Relaxed crystal structures

TbPtSn (Pnma), relaxed in r2SCAN:
{"group": "Pnma", "cell": {"a": 7.22, "b": 4.549, "c": 8.001}, "sites": [["Tb", "4c", 0.0115, 0.25, 0.1958], ["Pt", "4c", 0.2831, 0.25, 0.9098], ["Sn", "4c", 0.1771, 0.25, 0.5844]]}

Th3RhIr2Sn3 (P-62m), relaxed in r2SCAN:
{"group": "P-62m", "cell": {"a": 7.558, "c": 4.125}, "sites": [["Th", "3f", 0.5862, 0, 0], ["Sn", "3g", 0.2495, 0, 0.5], ["Rh", "1a", 0, 0, 0], ["Ir", "2d", "1/3", "2/3", 0.5]]}

Zr3Ru2CuSn3 (P-62m), relaxed in r2SCAN:
{"group": "P-62m", "cell": {"a": 7.567, "c": 3.395}, "sites": [["Zr", "3f", 0.614, 0, 0], ["Sn", "3g", 0.2766, 0, 0.5], ["Cu", "1a", 0, 0, 0], ["Ru", "2d", "1/3", "2/3", 0.5]]}

Y3Rh2ZnSn3 (P-62m), relaxed in r2SCAN:
{"group": "P-62m", "cell": {"a": 7.562, "c": 3.91}, "sites": [["Y", "3f", 0.6017, 0, 0], ["Sn", "3g", 0.2716, 0, 0.5], ["Zn", "1a", 0, 0, 0], ["Rh", "2d", "1/3", "2/3", 0.5]]}

Th3RhIr2Sn3 (P-6), relaxed in r2SCAN:
{"group": "P-6", "cell": {"a": 7.558, "c": 4.128}, "sites": [["Th", "3j", 0.59, 0.0018, 0], ["Sn", "3k", 0.2497, -0.0024, 0.5], ["Ir", "1a", 0, 0, 0], ["Rh", "1d", "1/3", "2/3", 0.5], ["Ir", "1f", "2/3", "1/3", 0.5]]}

Th3Ir3PbSn2 (Amm2), relaxed in PBEsol:
{"group": "Amm2", "cell": {"a": 4.104, "b": 12.962, "c": 7.581}, "sites": [["Th", "2a", 0, 0, 0.592], ["Th", "4d", 0, 0.2928, 0.7029], ["Pb", "2b", 0.5, 0, 0.2549], ["Sn", "4e", 0.5, 0.1261, 0.8752], ["Ir", "2a", 0, 0, -0.0113], ["Ir", "4e", 0.5, 0.3298, 0.0119]]}

Th2ZrIr3Sn3 (Amm2), relaxed in PBEsol:
{"group": "Amm2", "cell": {"a": 4.008, "b": 12.813, "c": 7.4}, "sites": [["Zr", "2a", 0, 0, 0.6], ["Th", "4d", 0, 0.2954, 0.7082], ["Sn", "2b", 0.5, 0, 0.2624], ["Sn", "4e", 0.5, 0.1239, 0.868], ["Ir", "2a", 0, 0, -0.0071], ["Ir", "4e", 0.5, 0.336, 0.0025]]}

Th2ZrRh3Sn3 (Amm2), relaxed in PBEsol:
{"group": "Amm2", "cell": {"a": 3.976, "b": 12.854, "c": 7.357}, "sites": [["Zr", "2a", 0, 0, 0.598], ["Th", "4d", 0, 0.2946, 0.7104], ["Sn", "2b", 0.5, 0, 0.2677], ["Sn", "4e", 0.5, 0.1215, 0.8677], ["Rh", "2a", 0, 0, -0.0006], ["Rh", "4e", 0.5, 0.3331, 0.001]]}

Th3Ir3Sn2Ge (Amm2), relaxed in PBEsol:
{"group": "Amm2", "cell": {"a": 4.061, "b": 12.894, "c": 7.365}, "sites": [["Th", "2a", 0, 0, 0.584], ["Th", "4d", 0, 0.297, 0.7162], ["Ge", "2b", 0.5, 0, 0.2585], ["Sn", "4e", 0.5, 0.1237, 0.8816], ["Ir", "2a", 0, 0, 0.0264], ["Ir", "4e", 0.5, 0.3365, -0.0012]]}

Zr3RhIr2Sn3 (P-6), relaxed in r2SCAN:
{"group": "P-6", "cell": {"a": 7.31, "c": 3.746}, "sites": [["Zr", "3j", 0.6077, 0.0045, 0], ["Sn", "3k", 0.2649, -0.0049, 0.5], ["Ir", "1a", 0, 0, 0], ["Rh", "1d", "1/3", "2/3", 0.5], ["Ir", "1f", "2/3", "1/3", 0.5]]}

Th3RhIr2Sn3 (P3m1), relaxed in r2SCAN:
{"group": "P3m1", "cell": {"a": 4.757, "c": 11.689}, "sites": [["Th", "1a", 0, 0, 0], ["Th", "1c", "2/3", "1/3", 0.3317], ["Th", "1b", "1/3", "2/3", 0.6659], ["Rh", "1a", 0, 0, 0.2505], ["Ir", "1c", "2/3", "1/3", 0.58], ["Ir", "1b", "1/3", "2/3", 0.915], ["Sn", "1a", 0, 0, 0.4982], ["Sn", "1c", "2/3", "1/3", 0.8332], ["Sn", "1b", "1/3", "2/3", 0.1658]]}

Th3RhIr2Sn3 (P-6m2), relaxed in r2SCAN:
{"group": "P-6m2", "cell": {"a": 4.63, "c": 11.356}, "sites": [["Th", "2g", 0, 0, 0.1684], ["Th", "1b", 0, 0, 0.5], ["Rh", "1c", "1/3", "2/3", 0], ["Sn", "1e", "2/3", "1/3", 0], ["Ir", "2i", "2/3", "1/3", 0.3096], ["Sn", "2h", "1/3", "2/3", 0.3437]]}
